Relaxed structures: Mg2CdAs2

Superlattices of Mg2CdAs2 and Mg2ZnAs2 were built with (001) interfaces. Each has n planes of Cd and then n of Zn, and n was varied. Indices refer to the conventional cell of the ordered crystal (P-4m2). Each stands free: its atoms and lattice relaxed, so the two kinds of layer share one in-plane lattice. The two pure crystals are given unstrained, in the same structure.

Mg4ZnCdAs4 (P-4m2), 2 + 2 superlattice, relaxed in PBE (VASP):
{"group": "P-4m2", "cell": {"a": 3.935, "c": 27.283}, "sites": [["As", "2g", 0, 0.5, 0.179], ["As", "2g", 0, 0.5, 0.4397], ["As", "2g", 0, 0.5, 0.7008], ["As", "2g", 0, 0.5, 0.9401], ["Cd", "2e", 0, 0, 0.3694], ["Mg", "2g", 0, 0.5, 0.0391], ["Mg", "2g", 0, 0.5, 0.278], ["Mg", "2g", 0, 0.5, 0.539], ["Mg", "2g", 0, 0.5, 0.8001], ["Zn", "2e", 0, 0, 0.1194]]}
